Relaxed surfaces of Dy2CO2N2 (P-3m1)

Miller indices refer to the conventional cell with roughly a = 3.7 Å, c = 8.2 Å. A slab's termination, or an adsorbate's site, needn't be the most stable one. Unless it was free, the lattice is the bulk crystal's, which may come from another functional.

A (01-11) slab (4 C, 8 Dy, 8 N and 8 O atoms), relaxed in r2SCAN:
28
Lattice="3.7049 0 0 -1.8525 8.7616 0 0 0 25.9048" pbc="T T F"
O 1.853 4.62 7.725
N 0 1.055 8.267
Dy 0 5.607 8.437
C 1.853 8.611 8.496
Dy 1.852 2.661 8.695
N 1.852 7.404 8.754
O 0 3.622 9.441
O 0 6.017 10.619
N 1.853 2.301 11.175
Dy 1.852 7.006 11.348
C 1.852 1.11 11.466
Dy 0 3.98 11.611
N 0 8.685 11.764
O 1.852 4.962 12.334
O 1.852 7.325 13.57
N 0 3.602 14.14
Dy 0 8.307 14.294
C 0 2.415 14.439
Dy 1.852 5.281 14.557
N 0 1.224 14.73
O 0 6.27 15.286
O 0 8.665 16.464
Dy 0 0.864 17.21
N 1.853 4.882 17.151
C 1.852 3.676 17.409
Dy 0 6.679 17.468
N 1.852 2.47 17.637
O 1.852 7.667 18.18

A (01-11) slab (6 C, 12 Dy, 12 N and 12 O atoms), relaxed in r2SCAN with the first 14 atoms held:
42
Lattice="3.7049 0 0 -1.8525 8.7616 0 0 0 31.8762" pbc="T T F"
O 1.852 7.313 13.641
N 0 3.492 13.996
C 0 2.35 14.445
Dy 0 8.27 14.414
Dy 1.852 5.192 14.476
N 0 1.208 14.895
O 0 6.148 15.249
O 0 8.488 16.627
N 1.852 4.667 16.982
Dy 0 0.683 17.4
C 1.852 3.525 17.431
Dy 0 6.367 17.462
N 1.852 2.383 17.88
O 1.852 7.323 18.235
O 1.853 4.733 7.707
N 0 1.138 8.199
Dy 0 5.71 8.437
C 1.853 8.705 8.481
Dy 1.853 2.742 8.629
N 1.852 7.509 8.788
O 0 3.696 9.386
O 0 6.089 10.625
N 1.853 2.311 11.091
Dy 1.852 7.064 11.387
C 1.853 1.148 11.479
Dy 0 3.998 11.548
N 0 8.749 11.873
O 1.853 4.98 12.277
O 0 0.895 19.599
N 0 5.888 20.003
Dy 1.852 1.877 20.329
C 0 4.727 20.397
Dy 1.852 7.572 20.489
N 0 3.564 20.786
O 0 8.548 21.251
O 1.852 2.179 22.49
N 1.852 7.127 23.088
Dy 0 3.133 23.247
Dy 1.852 0.165 23.439
C 1.852 5.931 23.395
N 1.852 4.737 23.677
O 0 1.142 24.169
